Relaxed point defects in FeIr5 (Cmmm)

Each is one defect in a periodic cell, named by the atoms that it adds and removes. Nearby atoms may have rearranged, and its site needn't be the most stable one. Unless it was free, the lattice is the bulk crystal's, which may come from another functional.

Cu in place of one Fe atom (CuFe11Ir60, net moment 3.3 μB), relaxed in r2SCAN:
72
Lattice="-5.7289 -5.7409 7.6184 5.7289 -5.7409 7.6184 -22.9157 0 15.2368" pbc="T T T"
Cu 0 0 0
Ir -1.91 -1.912 3.812
Ir -1.909 -3.841 5.713
Ir 1.909 -3.841 5.713
Ir -3.818 -1.901 5.714
Fe -1.913 -5.741 7.618
Fe 1.913 -5.741 7.618
Ir -3.809 -3.821 7.618
Ir 0 -3.827 7.618
Ir -9.539 -1.923 7.618
Ir -5.729 -1.923 7.618
Fe -11.458 0 7.618
Ir -7.648 -5.741 9.537
Ir -3.81 -5.741 9.537
Ir 0 -5.741 9.53
Ir -9.549 -3.841 9.524
Ir -5.729 -3.837 9.528
Ir -11.458 -1.902 9.519
Ir -3.819 -7.653 11.43
Ir 0 -7.666 11.435
Fe -9.546 -5.741 11.424
Fe -5.729 -5.741 11.425
Fe -1.912 -5.741 11.424
Ir -11.458 -3.816 11.435
Ir -7.639 -3.829 11.43
Ir -13.368 -1.912 11.425
Ir 0 -9.578 13.327
Ir -5.729 -7.643 13.336
Ir -1.911 -7.642 13.332
Ir -11.458 -5.741 13.331
Ir -7.636 -5.741 13.336
Ir -3.822 -5.741 13.336
Ir -13.369 -3.84 13.332
Ir -9.546 -3.84 13.332
Ir -15.278 -1.9 13.332
Ir -1.92 -9.562 15.237
Ir -7.647 -7.664 15.237
Fe -13.364 -5.741 15.237
Fe -9.552 -5.741 15.237
Ir -19.105 -3.818 15.237
Ir -15.268 -3.818 15.237
Ir -20.996 -1.92 15.237
Ir -17.187 -1.914 15.237
Ir -7.638 -9.582 17.142
Ir -13.369 -7.642 17.141
Ir -9.546 -7.642 17.141
Ir -19.094 -5.741 17.138
Ir -15.279 -5.741 17.138
Ir -11.458 -5.741 17.142
Ir -21.004 -3.84 17.141
Ir -17.187 -3.839 17.137
Ir -22.916 -1.904 17.147
Ir -9.548 -9.57 19.049
Ir -15.277 -7.653 19.044
Ir -11.458 -7.666 19.039
Fe -21.004 -5.741 19.05
Fe -17.187 -5.741 19.049
Fe -13.369 -5.741 19.05
Ir -22.916 -3.816 19.039
Ir -19.097 -3.829 19.044
Ir -17.187 -7.645 20.945
Ir -22.916 -5.741 20.944
Ir -19.106 -5.741 20.937
Ir -15.268 -5.741 20.937
Ir -11.458 -9.58 20.955
Ir -13.367 -7.641 20.95
Ir -17.187 -9.559 22.855
Ir -19.107 -7.661 22.855
Ir -19.098 -9.581 24.76
Ir -24.824 -7.641 24.76
Ir -21.007 -7.641 24.76
Ir -21.006 -9.57 26.662

Cu in place of one Ir atom (CuFe12Ir59), relaxed in r2SCAN:
72
Lattice="-5.7289 -5.7409 7.6184 5.7289 -5.7409 7.6184 -22.9157 0 15.2368" pbc="T T T"
Ir -1.903 -1.913 3.811
Ir -1.92 -3.845 5.724
Ir 1.92 -3.845 5.724
Ir -3.816 -1.903 5.716
Fe -1.913 -5.741 7.62
Fe 1.913 -5.741 7.62
Ir -7.635 -3.83 7.626
Ir -3.822 -3.83 7.626
Ir 0 -3.834 7.614
Ir -9.545 -1.912 7.618
Ir -7.638 -5.73 9.523
Ir -3.82 -5.73 9.523
Ir 0 -5.739 9.523
Cu -5.729 -3.855 9.523
Ir -9.539 -3.832 9.523
Ir -11.458 -1.908 9.523
Ir -3.826 -7.653 11.43
Ir 0 -7.654 11.427
Fe -9.545 -5.741 11.427
Fe -5.729 -5.742 11.43
Fe -1.913 -5.741 11.427
Ir -11.458 -3.834 11.432
Ir -7.635 -3.83 11.42
Ir -13.37 -1.912 11.428
Ir 0 -9.574 13.344
Ir -5.729 -7.639 13.33
Ir -1.912 -7.644 13.334
Ir -11.458 -5.747 13.336
Ir -7.638 -5.743 13.336
Ir -3.82 -5.743 13.336
Ir -13.377 -3.845 13.323
Ir -9.538 -3.845 13.323
Ir -15.274 -1.903 13.33
Ir -11.458 -7.657 15.243
Ir -7.641 -7.653 15.236
Fe -17.187 -5.739 15.239
Fe -13.367 -5.74 15.237
Fe -9.549 -5.74 15.237
Ir -19.095 -3.827 15.239
Ir -15.279 -3.827 15.239
Ir -11.458 -3.825 15.223
Ir -7.648 -9.573 17.141
Ir -13.351 -7.643 17.141
Ir -9.565 -7.643 17.141
Ir -19.106 -5.75 17.141
Ir -15.268 -5.75 17.141
Ir -11.458 -5.743 17.141
Ir -21.006 -3.837 17.141
Ir -17.187 -3.832 17.141
Ir -22.916 -1.895 17.141
Ir -9.551 -9.571 19.039
Ir -15.274 -7.653 19.047
Ir -11.458 -7.657 19.04
Fe -21.006 -5.74 19.046
Fe -17.187 -5.739 19.044
Fe -13.367 -5.74 19.046
Ir -19.095 -3.827 19.044
Ir -22.916 -3.825 19.06
Ir -11.458 -9.574 20.939
Ir -13.37 -7.644 20.949
Ir -22.916 -5.747 20.947
Ir -19.096 -5.743 20.947
Ir -15.278 -5.743 20.947
Ir -17.187 -7.639 20.953
Ir -22.916 -7.654 22.856
Ir -19.09 -7.653 22.853
Ir -15.284 -7.653 22.853
Fe -17.187 -5.742 22.852
Ir -19.096 -9.578 24.76
Ir -24.835 -7.632 24.76
Ir -20.996 -7.632 24.76
Ir -21.007 -9.568 26.663

One Fe vacancy (Fe11Ir60, net moment 3.4 μB), relaxed in r2SCAN:
71
Lattice="-5.7289 -5.7409 7.6184 5.7289 -5.7409 7.6184 -22.9157 0 15.2368" pbc="T T T"
Ir -1.909 -1.912 3.807
Ir -1.912 -3.842 5.713
Ir 1.912 -3.842 5.713
Ir -3.817 -1.902 5.712
Fe -1.921 -5.741 7.618
Fe 1.921 -5.741 7.618
Ir -7.631 -3.832 7.618
Ir -3.827 -3.832 7.618
Ir 0 -3.83 7.618
Ir -5.729 -1.937 7.618
Fe -11.458 0 7.618
Ir -7.621 -5.741 9.507
Ir -3.837 -5.741 9.507
Ir 0 -5.741 9.541
Ir -5.729 -3.86 9.5
Ir -9.546 -3.842 9.524
Ir -11.458 -1.903 9.521
Ir -3.82 -7.652 11.426
Ir 0 -7.671 11.442
Fe -9.537 -5.741 11.416
Fe -5.729 -5.741 11.409
Fe -1.92 -5.741 11.416
Ir -11.458 -3.811 11.442
Ir -7.638 -3.829 11.426
Ir -13.367 -1.912 11.429
Ir -5.729 -7.644 13.335
Ir -1.912 -7.643 13.33
Ir -11.458 -5.741 13.334
Ir -7.634 -5.741 13.335
Ir -3.824 -5.741 13.335
Ir -13.369 -3.838 13.33
Ir -9.546 -3.838 13.33
Ir -15.275 -1.899 13.332
Ir 0 -9.601 13.355
Ir -7.652 -7.671 15.237
Ir -3.806 -7.671 15.237
Fe -13.364 -5.741 15.237
Fe -9.551 -5.741 15.237
Ir -19.11 -3.811 15.237
Ir -15.264 -3.811 15.237
Ir -7.641 -9.583 17.142
Ir -13.369 -7.643 17.143
Ir -9.546 -7.643 17.143
Ir -19.092 -5.741 17.138
Ir -15.282 -5.741 17.138
Ir -11.458 -5.741 17.14
Ir -21.004 -3.838 17.143
Ir -17.187 -3.838 17.139
Ir -22.916 -1.881 17.118
Ir -9.549 -9.57 19.044
Ir -15.278 -7.652 19.048
Ir -11.458 -7.671 19.032
Ir -22.916 -3.811 19.032
Ir -19.096 -3.829 19.048
Fe -20.995 -5.741 19.057
Fe -17.187 -5.741 19.065
Fe -13.378 -5.741 19.057
Ir -22.916 -5.741 20.933
Ir -11.458 -9.579 20.953
Ir -17.187 -7.622 20.974
Ir -13.37 -7.64 20.95
Ir -19.079 -5.741 20.967
Ir -15.294 -5.741 20.967
Ir -17.187 -9.545 22.855
Ir -22.916 -7.652 22.855
Ir -19.088 -7.65 22.855
Ir -15.285 -7.65 22.855
Ir -19.098 -9.579 24.762
Ir -24.828 -7.64 24.76
Ir -21.004 -7.64 24.76
Ir -21.007 -9.57 26.666
